Relaxed crystal structures

Pu2Si3 (Cmcm), relaxed in r2SCAN:
{"group": "Cmcm", "cell": {"a": 4.143, "b": 24.872, "c": 3.93}, "sites": [["Pu", "4c", 0, 0.0692, 0.25], ["Pu", "4c", 0, 0.7939, 0.25], ["Si", "4c", 0, 0.3828, 0.25], ["Si", "4c", 0, 0.4758, 0.25], ["Si", "4c", 0, 0.6703, 0.25]]}
